Relaxed structures from a DFT study of interstitial N at the coincidence interface of NiAl(110) with Ta-terminated WC-type TaN(0001)

They can include metastable forms and reference structures, such as a clean host or a free molecule. Learned potentials proposed many of the starting structures, and made any amorphous part.

A slab (Al78N61Ni78Ta80), relaxed in r2SCAN with the first 66 atoms held:
297
Lattice="-8.5906 8.0993 0 -5.7271 -12.149 0 0 0 34.22" pbc="T T F"
N -5.776 -12.077 13.678
N -7.926 -10.06 13.691
N -5.057 -9.253 13.666
N -7.192 -7.238 13.715
N -4.347 -6.405 13.658
N -9.377 -5.212 13.719
N -6.496 -4.389 13.7
N -3.619 -3.574 13.664
N -11.529 -3.186 13.681
N -8.662 -2.391 13.712
N -5.774 -1.571 13.706
N -2.891 -0.736 13.701
N -10.801 -0.348 13.687
N -7.946 0.446 13.712
N -5.075 1.257 13.721
N -10.095 2.502 13.665
N -7.24 3.281 13.685
N -4.354 4.089 13.689
N -9.35 5.323 13.689
N -6.504 6.116 13.692
Ta -6.258 -10.439 15.127
Ta -10.57 -6.49 15.116
Ta -4.807 -4.744 15.087
Ta -12.706 -4.4 15.136
Ta -1.972 -3.976 15.134
Ta -4.045 -1.955 15.143
Ta -12.017 -1.556 15.139
Ta -1.183 -1.141 15.142
Ta -11.3 1.288 15.13
Ta -8.502 2.066 15.136
Ta -8.389 -8.433 15.154
Ta -5.473 -7.631 15.151
Ta -7.681 -5.612 15.211
Ta -9.924 -3.611 15.167
Ta -6.971 -2.798 15.161
Ta -9.159 -0.771 15.153
Ta -6.274 0.002 15.209
Ta -3.388 0.92 15.209
Ta -5.632 2.887 15.154
Ta -7.689 4.861 15.161
Ni -6.776 -7.657 17.292
Ni -6.16 -3.87 17.343
Ni -3.618 -3.742 17.341
Ni -8.66 -3.427 17.311
Ni -9.226 4.608 17.335
Al -5 -9.488 17.447
Ni -9.249 -7.402 17.401
Al -4.876 -5.99 17.439
Ni -12.14 -3.371 17.392
Ni -11.786 0.283 17.415
Ni -0.622 0.339 17.368
Ni -8.971 0.642 17.386
Ni -6.026 4.74 17.429
Al -7.783 -9.829 17.483
Al -10.506 -5.218 17.467
Al -10.401 -1.681 17.462
Al -2.237 -1.731 17.526
Al -7.613 -1.33 17.498
Al -10.517 2.52 17.458
Al -7.501 2.811 17.491
Al -7.726 6.531 17.461
Al -5.051 -1.598 17.575
Ni -3.52 0.257 17.595
Ni -6.215 0.777 17.558
Al -4.656 2.576 17.6
Al -7.745 -5.571 17.841
Ta -6.258 -10.475 6.503
Ta -8.406 -8.45 6.508
Ta -5.543 -7.64 6.502
Ta -10.552 -6.427 6.508
Ta -7.691 -5.615 6.509
Ta -4.827 -4.804 6.502
Ta -12.7 -4.401 6.503
Ta -1.962 -3.995 6.5
Ta -9.836 -3.592 6.508
Ta -6.974 -2.78 6.509
Ta -4.111 -1.969 6.506
Ta -11.984 -1.566 6.502
Ta -1.247 -1.16 6.503
Ta -9.12 -0.757 6.507
Ta -6.257 0.053 6.511
Ta -3.395 0.864 6.509
Ta -11.268 1.269 6.5
Ta -8.404 2.077 6.505
Ta -5.541 2.887 6.509
Ta -7.688 4.913 6.504
N -5.781 -12.094 7.971
N -7.931 -10.069 7.976
N -5.066 -9.259 7.97
N -7.215 -7.234 7.976
N -4.35 -6.424 7.968
N -12.223 -6.021 7.973
N -9.361 -5.211 7.978
N -6.5 -4.399 7.976
N -3.634 -3.587 7.97
N -11.507 -3.186 7.973
N -8.645 -2.376 7.978
N -5.783 -1.565 7.979
N -2.918 -0.753 7.975
N -10.791 -0.351 7.971
N -7.928 0.458 7.977
N -5.066 1.268 7.98
N -10.076 2.485 7.969
N -7.212 3.293 7.975
N -4.35 4.103 7.978
N -9.36 5.32 7.97
Ta -6.262 -10.47 9.376
Ta -8.41 -8.447 9.384
Ta -5.546 -7.635 9.376
Ta -10.557 -6.424 9.383
Ta -7.695 -5.612 9.387
Ta -4.831 -4.8 9.374
Ta -12.704 -4.398 9.377
Ta -1.966 -3.99 9.372
Ta -9.841 -3.589 9.384
Ta -6.978 -2.778 9.386
Ta -4.114 -1.965 9.381
Ta -11.988 -1.563 9.375
Ta -1.25 -1.155 9.378
Ta -9.125 -0.754 9.383
Ta -6.262 0.056 9.389
Ta -3.398 0.868 9.387
Ta -11.272 1.273 9.372
Ta -8.409 2.08 9.379
Ta -5.546 2.889 9.386
Ta -7.693 4.916 9.378
N -5.781 -12.09 10.821
N -7.933 -10.067 10.83
N -5.067 -9.255 10.82
N -7.217 -7.228 10.833
N -4.351 -6.42 10.815
N -9.36 -5.211 10.836
N -6.505 -4.399 10.831
N -3.634 -3.581 10.818
N -11.509 -3.185 10.825
N -8.648 -2.376 10.834
N -5.784 -1.563 10.836
N -2.918 -0.748 10.831
N -10.793 -0.349 10.823
N -7.93 0.457 10.834
N -5.067 1.267 10.839
N -10.078 2.487 10.818
N -7.216 3.291 10.829
N -4.353 4.099 10.832
N -9.36 5.325 10.822
N -6.499 6.127 10.825
Ta -4.83 -4.795 12.249
Ta -6.259 -10.466 12.259
Ta -8.408 -8.447 12.274
Ta -5.544 -7.629 12.261
Ta -10.557 -6.429 12.267
Ta -7.694 -5.613 12.292
Ta -12.704 -4.401 12.261
Ta -1.963 -3.984 12.253
Ta -9.843 -3.593 12.277
Ta -6.981 -2.778 12.279
Ta -4.11 -1.957 12.27
Ta -11.988 -1.561 12.26
Ta -1.246 -1.15 12.267
Ta -9.127 -0.759 12.274
Ta -6.261 0.051 12.289
Ta -3.397 0.869 12.286
Ta -11.273 1.277 12.254
Ta -8.413 2.075 12.266
Ta -5.548 2.88 12.277
Ta -7.694 4.914 12.266
Ni -3.428 -5.668 19.427
Ni -11.995 -1.538 19.421
Ni -6.349 -9.673 19.491
Al -4.864 -7.681 19.482
Al -10.549 -7.569 19.543
Ni -11.959 -5.515 19.461
Al -13.467 -3.559 19.453
Al -4.851 -3.611 19.493
Al -2.02 -3.603 19.462
Al -10.527 -3.492 19.489
Al -7.646 -3.535 19.548
Ni -9.035 -1.502 19.506
Al -2.002 0.428 19.52
Al -10.501 0.481 19.459
Al -7.674 0.561 19.53
Ni -9.09 2.553 19.454
Al -7.678 4.612 19.469
Ni -9.179 6.551 19.468
Al -7.747 -7.633 19.557
Ni -6.198 -5.629 19.607
Ni -3.5 -1.568 19.588
Ni -6.285 -1.499 19.615
Al -4.858 0.507 19.599
Ni -3.382 2.486 19.602
Ni -6.22 2.578 19.573
Ni -9.209 -5.555 19.651
Al -4.833 -9.632 21.498
Ni -6.251 -7.598 21.538
Ni -9.144 -3.583 21.54
Ni -12.021 -3.539 21.488
Ni -3.402 -3.518 21.512
Al -10.559 -1.541 21.503
Ni -11.967 0.468 21.488
Ni -9.14 0.497 21.541
Ni -0.535 0.49 21.533
Al -10.567 2.522 21.491
Al -7.726 2.534 21.542
Ni -9.14 4.549 21.481
Ni -6.288 4.524 21.545
Al -7.708 6.571 21.523
Al -7.687 -9.629 21.574
Ni -9.148 -7.584 21.589
Al -10.625 -5.573 21.595
Al -7.685 -5.584 21.564
Al -4.783 -5.592 21.551
Ni -6.245 -3.572 21.552
Al -7.716 -1.534 21.578
Al -4.859 -1.519 21.593
Al -1.96 -1.532 21.552
Ni -6.293 0.523 21.598
Ni -3.396 0.489 21.593
Al -4.83 2.526 21.593
Al -4.808 -7.596 23.545
Al -1.963 -3.544 23.546
Ni -6.229 -9.616 23.56
Al -7.673 -7.605 23.567
Ni -12.04 -5.597 23.636
Ni -9.12 -5.589 23.571
Ni -6.24 -5.566 23.57
Ni -3.38 -5.561 23.563
Al -13.416 -3.556 23.57
Al -10.587 -3.566 23.554
Al -7.703 -3.557 23.552
Al -4.821 -3.549 23.555
Ni -11.989 -1.526 23.553
Ni -9.16 -1.547 23.572
Ni -6.284 -1.537 23.587
Ni -3.406 -1.507 23.573
Al -10.574 0.491 23.558
Al -7.731 0.486 23.581
Al -4.848 0.507 23.588
Al -1.951 0.508 23.579
Ni -9.162 2.506 23.567
Ni -6.308 2.506 23.581
Ni -3.396 2.533 23.594
Al -7.729 4.543 23.575
Al -4.861 4.54 23.587
Ni -9.113 6.584 23.622
Ni -9.122 -3.551 25.543
Al -4.818 -9.652 25.584
Al -7.673 -9.636 25.592
Ni -9.106 -7.622 25.558
Ni -6.236 -7.632 25.57
Al -10.515 -5.589 25.557
Al -7.675 -5.589 25.574
Al -4.831 -5.591 25.58
Ni -11.992 -3.572 25.605
Ni -6.263 -3.554 25.55
Ni -3.415 -3.556 25.551
Al -10.559 -1.535 25.605
Al -7.702 -1.519 25.588
Al -4.854 -1.514 25.584
Al -2.025 -1.522 25.562
Ni -11.995 0.469 25.59
Ni -9.149 0.512 25.599
Ni -6.294 0.529 25.585
Ni -3.414 0.519 25.567
Ni -0.524 0.481 25.608
Al -10.582 2.519 25.608
Al -7.73 2.54 25.595
Al -4.853 2.533 25.598
Ni -9.152 4.558 25.606
Ni -6.295 4.55 25.606
Al -7.706 6.565 25.72
Ni -6.231 -9.698 27.52
Ni -9.072 -5.585 27.5
Ni -6.279 -5.598 27.497
Ni -3.462 -5.615 27.514
Ni -12.008 -1.589 27.525
Ni -9.081 -1.496 27.51
Ni -6.256 -1.509 27.505
Ni -3.463 -1.524 27.511
Ni -3.397 2.521 27.492
Ni -9.135 2.569 27.533
Ni -6.307 2.586 27.52
Ni -11.616 -5.573 27.602
Ni -0.921 -1.541 27.605
Al -10.468 -7.652 27.696
Al -7.656 -7.641 27.685
Al -4.838 -7.645 27.709
Al -13.417 -3.639 27.721
Al -4.867 -3.563 27.682
Al -2.093 -3.618 27.71
Al -10.448 -3.495 27.703
Al -7.672 -3.545 27.679
Al -10.573 0.49 27.696
Al -7.703 0.533 27.711
Al -4.873 0.535 27.691
Al -2.063 0.542 27.709
Al -7.717 4.62 27.719
N -7.699 6.563 27.983

A slab (Al78N61Ni78Ta80), relaxed in r2SCAN with the first 66 atoms held:
297
Lattice="-8.5906 8.0993 0 -5.7271 -12.149 0 0 0 34.22" pbc="T T F"
N -5.776 -12.077 13.678
N -7.926 -10.06 13.691
N -5.057 -9.253 13.666
N -7.192 -7.238 13.715
N -4.347 -6.405 13.658
N -9.377 -5.212 13.719
N -6.496 -4.389 13.7
N -3.619 -3.574 13.664
N -11.529 -3.186 13.681
N -8.662 -2.391 13.712
N -5.774 -1.571 13.706
N -2.891 -0.736 13.701
N -10.801 -0.348 13.687
N -7.946 0.446 13.712
N -5.075 1.257 13.721
N -10.095 2.502 13.665
N -7.24 3.281 13.685
N -4.354 4.089 13.689
N -9.35 5.323 13.689
N -6.504 6.116 13.692
Ta -6.258 -10.439 15.127
Ta -10.57 -6.49 15.116
Ta -4.807 -4.744 15.087
Ta -12.706 -4.4 15.136
Ta -1.972 -3.976 15.134
Ta -4.045 -1.955 15.143
Ta -12.017 -1.556 15.139
Ta -1.183 -1.141 15.142
Ta -11.3 1.288 15.13
Ta -8.502 2.066 15.136
Ta -8.389 -8.433 15.154
Ta -5.473 -7.631 15.151
Ta -7.681 -5.612 15.211
Ta -9.924 -3.611 15.167
Ta -6.971 -2.798 15.161
Ta -9.159 -0.771 15.153
Ta -6.274 0.002 15.209
Ta -3.388 0.92 15.209
Ta -5.632 2.887 15.154
Ta -7.689 4.861 15.161
Ni -6.776 -7.657 17.292
Ni -6.16 -3.87 17.343
Ni -3.618 -3.742 17.341
Ni -8.66 -3.427 17.311
Ni -9.226 4.608 17.335
Al -5 -9.488 17.447
Ni -9.249 -7.402 17.401
Al -4.876 -5.99 17.439
Ni -12.14 -3.371 17.392
Ni -11.786 0.283 17.415
Ni -0.622 0.339 17.368
Ni -8.971 0.642 17.386
Ni -6.026 4.74 17.429
Al -7.783 -9.829 17.483
Al -10.506 -5.218 17.467
Al -10.401 -1.681 17.462
Al -2.237 -1.731 17.526
Al -7.613 -1.33 17.498
Al -10.517 2.52 17.458
Al -7.501 2.811 17.491
Al -7.726 6.531 17.461
Al -5.051 -1.598 17.575
Ni -3.52 0.257 17.595
Ni -6.215 0.777 17.558
Al -4.656 2.576 17.6
Al -7.745 -5.571 17.841
Ta -6.259 -10.475 6.503
Ta -8.406 -8.45 6.508
Ta -5.543 -7.64 6.502
Ta -10.552 -6.427 6.507
Ta -7.691 -5.615 6.508
Ta -4.827 -4.804 6.502
Ta -12.7 -4.401 6.503
Ta -1.962 -3.995 6.5
Ta -9.836 -3.592 6.508
Ta -6.974 -2.78 6.509
Ta -4.111 -1.969 6.506
Ta -11.984 -1.566 6.502
Ta -1.247 -1.16 6.503
Ta -9.12 -0.757 6.507
Ta -6.257 0.054 6.511
Ta -3.395 0.865 6.509
Ta -11.268 1.269 6.5
Ta -8.404 2.077 6.505
Ta -5.541 2.887 6.509
Ta -7.688 4.913 6.504
N -5.781 -12.094 7.971
N -7.931 -10.069 7.976
N -5.066 -9.259 7.97
N -7.215 -7.234 7.976
N -4.35 -6.424 7.968
N -12.224 -6.021 7.973
N -9.361 -5.211 7.978
N -6.5 -4.399 7.976
N -3.634 -3.587 7.97
N -11.507 -3.186 7.972
N -8.645 -2.376 7.978
N -5.783 -1.565 7.979
N -2.918 -0.753 7.975
N -10.791 -0.351 7.971
N -7.928 0.458 7.977
N -5.066 1.268 7.98
N -10.076 2.485 7.969
N -7.212 3.293 7.975
N -4.35 4.103 7.978
N -9.36 5.32 7.97
Ta -6.262 -10.47 9.376
Ta -8.41 -8.447 9.384
Ta -5.546 -7.635 9.376
Ta -10.557 -6.424 9.383
Ta -7.695 -5.612 9.387
Ta -4.831 -4.8 9.374
Ta -12.704 -4.398 9.377
Ta -1.966 -3.99 9.372
Ta -9.841 -3.589 9.384
Ta -6.979 -2.778 9.386
Ta -4.114 -1.965 9.381
Ta -11.988 -1.562 9.375
Ta -1.25 -1.155 9.378
Ta -9.125 -0.754 9.383
Ta -6.262 0.056 9.389
Ta -3.398 0.868 9.387
Ta -11.272 1.273 9.372
Ta -8.409 2.08 9.379
Ta -5.546 2.889 9.386
Ta -7.693 4.916 9.378
N -5.781 -12.09 10.821
N -7.933 -10.067 10.83
N -5.067 -9.255 10.82
N -7.217 -7.228 10.833
N -4.351 -6.42 10.815
N -9.36 -5.211 10.836
N -6.505 -4.399 10.831
N -3.635 -3.581 10.818
N -11.509 -3.185 10.825
N -8.648 -2.376 10.834
N -5.784 -1.563 10.836
N -2.918 -0.748 10.831
N -10.793 -0.349 10.822
N -7.93 0.457 10.834
N -5.067 1.267 10.839
N -10.078 2.487 10.818
N -7.216 3.291 10.829
N -4.353 4.099 10.832
N -9.361 5.325 10.822
N -6.499 6.127 10.825
Ta -4.83 -4.795 12.249
Ta -6.259 -10.466 12.259
Ta -8.408 -8.447 12.274
Ta -5.544 -7.629 12.261
Ta -10.557 -6.429 12.267
Ta -7.694 -5.613 12.292
Ta -12.704 -4.401 12.261
Ta -1.963 -3.984 12.253
Ta -9.843 -3.593 12.277
Ta -6.981 -2.778 12.279
Ta -4.11 -1.957 12.27
Ta -11.988 -1.561 12.26
Ta -1.246 -1.15 12.267
Ta -9.127 -0.759 12.274
Ta -6.261 0.051 12.289
Ta -3.397 0.869 12.286
Ta -11.273 1.277 12.254
Ta -8.413 2.075 12.266
Ta -5.548 2.88 12.277
Ta -7.694 4.914 12.266
Ni -3.443 -5.673 19.424
Al -13.469 -3.558 19.448
Ni -11.997 -1.536 19.421
Ni -9.081 2.554 19.449
Ni -6.361 -9.679 19.498
Al -4.882 -7.683 19.483
Al -10.538 -7.565 19.546
Ni -11.947 -5.511 19.459
Al -4.864 -3.617 19.494
Al -2.028 -3.608 19.451
Al -10.516 -3.49 19.49
Ni -9.026 -1.497 19.507
Al -2.01 0.425 19.517
Al -10.5 0.482 19.45
Al -7.664 0.564 19.526
Al -7.668 4.613 19.463
Ni -9.185 6.547 19.456
Al -7.754 -7.635 19.565
Ni -6.221 -5.631 19.619
Al -7.646 -3.535 19.558
Ni -3.514 -1.574 19.584
Ni -6.283 -1.501 19.617
Al -4.858 0.506 19.6
Ni -3.386 2.483 19.61
Ni -6.205 2.581 19.574
Ni -9.193 -5.553 19.661
Al -4.842 -9.634 21.494
Al -4.798 -5.6 21.55
Ni -12.012 -3.539 21.477
Ni -3.417 -3.536 21.502
Al -10.556 -1.538 21.493
Al -1.979 -1.538 21.529
Ni -11.973 0.468 21.463
Ni -9.127 0.499 21.514
Ni -0.553 0.489 21.519
Al -10.566 2.517 21.467
Al -7.713 2.539 21.53
Ni -9.145 4.548 21.451
Ni -6.268 4.532 21.542
Al -7.709 6.573 21.492
Al -7.701 -9.628 21.594
Ni -9.144 -7.583 21.619
Ni -6.276 -7.598 21.555
Al -10.602 -5.57 21.598
Al -7.7 -5.584 21.603
Ni -9.131 -3.568 21.56
Ni -6.252 -3.579 21.576
Al -7.703 -1.533 21.586
Al -4.861 -1.526 21.606
Ni -6.281 0.521 21.601
Ni -3.408 0.482 21.599
Al -4.823 2.528 21.612
Al -4.798 -7.602 23.527
Ni -3.37 -5.565 23.53
Al -13.424 -3.554 23.529
Al -1.966 -3.541 23.519
Ni -11.983 -1.543 23.531
Al -10.572 0.481 23.522
Ni -9.165 2.507 23.525
Al -7.742 4.543 23.524
Ni -9.141 6.592 23.545
Ni -6.237 -9.612 23.571
Al -7.697 -7.599 23.629
Ni -12.037 -5.602 23.577
Ni -9.141 -5.59 23.645
Ni -6.236 -5.575 23.593
Al -10.584 -3.575 23.56
Al -7.703 -3.567 23.594
Al -4.81 -3.544 23.567
Ni -9.154 -1.552 23.562
Ni -6.277 -1.538 23.616
Ni -3.391 -1.505 23.582
Al -7.732 0.48 23.569
Al -4.846 0.506 23.613
Al -1.96 0.519 23.583
Ni -6.309 2.514 23.587
Ni -3.405 2.536 23.646
Al -4.851 4.539 23.631
Ni -6.236 -11.63 25.58
Al -7.642 -9.606 25.62
Al -4.783 -9.628 25.559
Ni -6.176 -7.591 25.573
Al -10.631 -5.604 25.618
Al -7.642 -5.582 25.629
Al -4.763 -5.566 25.558
Ni -12.027 -3.576 25.572
Ni -9.156 -3.628 25.6
Ni -6.219 -3.553 25.581
Ni -3.365 -3.522 25.558
Al -10.561 -1.574 25.576
Al -7.725 -1.568 25.605
Al -4.827 -1.497 25.613
Al -1.976 -1.488 25.586
Ni -11.966 0.482 25.559
Ni -9.176 0.466 25.562
Ni -6.333 0.488 25.587
Ni -3.391 0.56 25.611
Al -10.565 2.521 25.559
Al -7.778 2.506 25.559
Al -4.904 2.518 25.63
Ni -6.367 4.527 25.576
Ni -9.163 4.554 25.556
Al -7.756 6.568 25.567
Ni -9.137 -7.603 25.706
Ni -6.121 -9.634 27.493
Ni -9.145 -5.656 27.507
Ni -12.145 -5.578 27.497
Ni -3.352 -5.563 27.502
Ni -6.094 -5.545 27.487
Ni -11.954 -1.565 27.507
Ni -9.156 -1.584 27.511
Ni -6.279 -1.534 27.514
Ni -3.385 -1.479 27.516
Ni -9.19 2.5 27.505
Ni -6.45 2.483 27.492
Ni -3.403 2.592 27.508
Ni -9.175 6.606 27.516
Al -4.703 -7.605 27.733
Al -13.425 -3.554 27.73
Al -10.574 -3.617 27.681
Al -7.686 -3.597 27.665
Al -4.793 -3.508 27.697
Al -1.993 -3.527 27.698
Al -7.752 0.445 27.704
Al -10.55 0.465 27.699
Al -4.864 0.531 27.668
Al -1.968 0.558 27.684
Al -7.841 4.544 27.733
Al -7.335 -7.586 27.759
Al -5.208 4.521 27.76
N -9.135 -7.606 27.898

A slab (Al78N61Ni78Ta80), relaxed in r2SCAN with the first 66 atoms held:
297
Lattice="-8.5906 8.0993 0 -5.7271 -12.149 0 0 0 34.22" pbc="T T F"
N -5.776 -12.077 13.678
N -7.926 -10.06 13.691
N -5.057 -9.253 13.666
N -7.192 -7.238 13.715
N -4.347 -6.405 13.658
N -9.377 -5.212 13.719
N -6.496 -4.389 13.7
N -3.619 -3.574 13.664
N -11.529 -3.186 13.681
N -8.662 -2.391 13.712
N -5.774 -1.571 13.706
N -2.891 -0.736 13.701
N -10.801 -0.348 13.687
N -7.946 0.446 13.712
N -5.075 1.257 13.721
N -10.095 2.502 13.665
N -7.24 3.281 13.685
N -4.354 4.089 13.689
N -9.35 5.323 13.689
N -6.504 6.116 13.692
Ta -6.258 -10.439 15.127
Ta -10.57 -6.49 15.116
Ta -4.807 -4.744 15.087
Ta -12.706 -4.4 15.136
Ta -1.972 -3.976 15.134
Ta -4.045 -1.955 15.143
Ta -12.017 -1.556 15.139
Ta -1.183 -1.141 15.142
Ta -11.3 1.288 15.13
Ta -8.502 2.066 15.136
Ta -8.389 -8.433 15.154
Ta -5.473 -7.631 15.151
Ta -7.681 -5.612 15.211
Ta -9.924 -3.611 15.167
Ta -6.971 -2.798 15.161
Ta -9.159 -0.771 15.153
Ta -6.274 0.002 15.209
Ta -3.388 0.92 15.209
Ta -5.632 2.887 15.154
Ta -7.689 4.861 15.161
Ni -6.776 -7.657 17.292
Ni -6.16 -3.87 17.343
Ni -3.618 -3.742 17.341
Ni -8.66 -3.427 17.311
Ni -9.226 4.608 17.335
Al -5 -9.488 17.447
Ni -9.249 -7.402 17.401
Al -4.876 -5.99 17.439
Ni -12.14 -3.371 17.392
Ni -11.786 0.283 17.415
Ni -0.622 0.339 17.368
Ni -8.971 0.642 17.386
Ni -6.026 4.74 17.429
Al -7.783 -9.829 17.483
Al -10.506 -5.218 17.467
Al -10.401 -1.681 17.462
Al -2.237 -1.731 17.526
Al -7.613 -1.33 17.498
Al -10.517 2.52 17.458
Al -7.501 2.811 17.491
Al -7.726 6.531 17.461
Al -5.051 -1.598 17.575
Ni -3.52 0.257 17.595
Ni -6.215 0.777 17.558
Al -4.656 2.576 17.6
Al -7.745 -5.571 17.841
Ta -6.258 -10.475 6.503
Ta -8.406 -8.45 6.508
Ta -5.543 -7.64 6.502
Ta -10.552 -6.427 6.507
Ta -7.691 -5.615 6.508
Ta -4.827 -4.804 6.502
Ta -12.7 -4.401 6.503
Ta -1.962 -3.995 6.5
Ta -9.836 -3.592 6.508
Ta -6.974 -2.78 6.509
Ta -4.111 -1.969 6.506
Ta -11.984 -1.566 6.502
Ta -1.247 -1.16 6.503
Ta -9.12 -0.757 6.507
Ta -6.257 0.054 6.511
Ta -3.395 0.865 6.509
Ta -11.268 1.269 6.5
Ta -8.404 2.077 6.505
Ta -5.541 2.887 6.509
Ta -7.688 4.913 6.504
N -5.781 -12.094 7.971
N -7.931 -10.069 7.976
N -5.066 -9.259 7.97
N -7.215 -7.234 7.976
N -4.35 -6.424 7.968
N -12.223 -6.021 7.973
N -9.361 -5.211 7.978
N -6.5 -4.399 7.976
N -3.634 -3.587 7.97
N -11.507 -3.186 7.972
N -8.645 -2.376 7.978
N -5.783 -1.565 7.979
N -2.918 -0.753 7.975
N -10.791 -0.351 7.971
N -7.928 0.458 7.977
N -5.066 1.268 7.98
N -10.075 2.485 7.969
N -7.212 3.293 7.975
N -4.35 4.103 7.978
N -9.36 5.32 7.97
Ta -6.262 -10.47 9.376
Ta -8.41 -8.447 9.384
Ta -5.546 -7.635 9.376
Ta -10.557 -6.424 9.383
Ta -7.695 -5.612 9.387
Ta -4.831 -4.8 9.374
Ta -12.704 -4.398 9.377
Ta -1.965 -3.99 9.372
Ta -9.841 -3.589 9.384
Ta -6.978 -2.778 9.386
Ta -4.114 -1.965 9.381
Ta -11.988 -1.563 9.375
Ta -1.249 -1.155 9.378
Ta -9.125 -0.754 9.383
Ta -6.262 0.056 9.389
Ta -3.398 0.868 9.387
Ta -11.272 1.273 9.372
Ta -8.409 2.08 9.379
Ta -5.546 2.889 9.385
Ta -7.693 4.916 9.378
N -5.781 -12.09 10.821
N -7.933 -10.067 10.83
N -5.067 -9.255 10.82
N -7.216 -7.228 10.833
N -4.351 -6.42 10.815
N -9.36 -5.211 10.836
N -6.505 -4.399 10.831
N -3.634 -3.581 10.818
N -11.509 -3.185 10.825
N -8.648 -2.376 10.834
N -5.784 -1.563 10.836
N -2.918 -0.748 10.831
N -10.793 -0.349 10.823
N -7.93 0.457 10.834
N -5.067 1.267 10.839
N -10.078 2.487 10.818
N -7.216 3.291 10.829
N -4.353 4.099 10.832
N -9.36 5.325 10.822
N -6.499 6.127 10.825
Ta -4.83 -4.795 12.249
Ta -6.259 -10.466 12.259
Ta -8.408 -8.447 12.274
Ta -5.544 -7.629 12.261
Ta -10.557 -6.429 12.267
Ta -7.693 -5.613 12.292
Ta -12.704 -4.401 12.261
Ta -1.963 -3.984 12.253
Ta -9.843 -3.593 12.277
Ta -6.981 -2.778 12.279
Ta -4.11 -1.957 12.27
Ta -11.988 -1.561 12.26
Ta -1.246 -1.15 12.267
Ta -9.127 -0.759 12.274
Ta -6.261 0.051 12.289
Ta -3.396 0.869 12.286
Ta -11.273 1.277 12.254
Ta -8.413 2.075 12.266
Ta -5.548 2.88 12.277
Ta -7.694 4.914 12.266
Ni -3.429 -5.666 19.427
Ni -11.993 -1.536 19.43
Ni -6.345 -9.673 19.497
Al -4.864 -7.681 19.486
Al -10.547 -7.569 19.541
Ni -11.957 -5.516 19.461
Al -13.46 -3.556 19.459
Al -4.857 -3.612 19.492
Al -2.02 -3.603 19.456
Al -10.529 -3.494 19.501
Ni -9.039 -1.503 19.51
Al -1.997 0.429 19.516
Al -10.503 0.481 19.46
Al -7.676 0.559 19.526
Ni -9.088 2.552 19.453
Al -7.675 4.611 19.465
Ni -9.174 6.551 19.462
Al -7.748 -7.633 19.559
Ni -6.204 -5.63 19.608
Al -7.654 -3.539 19.559
Ni -3.503 -1.569 19.582
Ni -6.29 -1.504 19.611
Al -4.861 0.505 19.59
Ni -3.38 2.483 19.599
Ni -6.221 2.575 19.57
Ni -9.207 -5.557 19.659
Al -4.83 -9.631 21.517
Ni -6.253 -7.595 21.541
Al -4.785 -5.596 21.55
Ni -12.02 -3.537 21.517
Ni -3.402 -3.526 21.503
Al -10.566 -1.542 21.522
Al -1.966 -1.533 21.531
Ni -11.965 0.475 21.489
Ni -9.139 0.488 21.534
Ni -0.531 0.492 21.534
Al -10.559 2.519 21.489
Al -7.725 2.533 21.539
Ni -6.287 4.523 21.535
Ni -9.138 4.552 21.468
Al -7.703 6.575 21.516
Al -7.689 -9.626 21.573
Ni -9.152 -7.58 21.59
Al -10.624 -5.568 21.601
Al -7.692 -5.583 21.577
Ni -9.15 -3.579 21.567
Ni -6.244 -3.577 21.56
Al -7.715 -1.54 21.578
Al -4.855 -1.526 21.584
Ni -6.293 0.512 21.582
Ni -3.402 0.488 21.573
Al -4.836 2.526 21.584
Al -1.967 -3.551 23.53
Ni -6.246 -9.624 23.572
Al -7.685 -7.599 23.566
Al -4.808 -7.609 23.554
Ni -12.035 -5.588 23.628
Ni -9.141 -5.58 23.6
Ni -6.228 -5.581 23.573
Ni -3.37 -5.572 23.551
Al -13.416 -3.552 23.597
Al -10.597 -3.563 23.605
Al -7.689 -3.563 23.56
Al -4.812 -3.558 23.557
Ni -9.149 -1.552 23.58
Ni -11.991 -1.533 23.602
Ni -6.264 -1.535 23.573
Ni -3.397 -1.513 23.56
Al -10.567 0.483 23.56
Al -7.718 0.489 23.571
Al -4.842 0.509 23.574
Al -1.973 0.511 23.557
Ni -9.152 2.509 23.572
Ni -6.305 2.514 23.574
Ni -3.417 2.546 23.577
Al -7.73 4.548 23.558
Al -4.868 4.552 23.59
Ni -9.134 6.589 23.568
Al -7.735 -9.617 25.569
Al -4.869 -9.642 25.615
Ni -9.119 -7.583 25.577
Ni -6.261 -7.615 25.571
Al -10.543 -5.574 25.624
Al -7.649 -5.584 25.572
Al -4.8 -5.608 25.579
Ni -9.08 -3.565 25.573
Ni -6.238 -3.567 25.565
Ni -3.406 -3.562 25.561
Al -10.52 -1.544 25.623
Al -7.66 -1.533 25.567
Al -4.833 -1.525 25.576
Al -2.015 -1.529 25.565
Ni -11.988 0.433 25.599
Ni -9.111 0.488 25.584
Ni -6.264 0.511 25.569
Ni -3.417 0.51 25.57
Ni -0.6 0.5 25.582
Al -10.57 2.494 25.596
Al -7.715 2.542 25.6
Al -4.862 2.553 25.587
Ni -9.179 4.544 25.571
Ni -6.298 4.592 25.604
Al -7.765 6.571 25.628
Ni -12.006 -3.56 25.707
Ni -6.396 -9.616 27.492
Ni -9.001 -5.596 27.488
Ni -6.21 -5.611 27.502
Ni -3.407 -5.626 27.516
Ni -12.013 -5.51 27.527
Ni -11.995 -1.607 27.521
Ni -8.977 -1.505 27.496
Ni -6.227 -1.518 27.503
Ni -3.446 -1.54 27.506
Ni -9.142 2.513 27.52
Ni -6.274 2.563 27.511
Ni -3.45 2.557 27.503
Ni -9.297 6.542 27.505
Al -4.83 -7.66 27.683
Al -10.575 -7.552 27.675
Al -7.694 -7.603 27.714
Al -7.571 -3.565 27.726
Al -4.81 -3.577 27.692
Al -2.008 -3.596 27.706
Al -10.549 0.453 27.678
Al -7.67 0.53 27.704
Al -4.861 0.522 27.692
Al -2.103 0.508 27.736
Al -7.736 4.577 27.677
Al -13.793 -3.568 27.775
Al -10.203 -3.55 27.77
N -11.998 -3.557 27.926
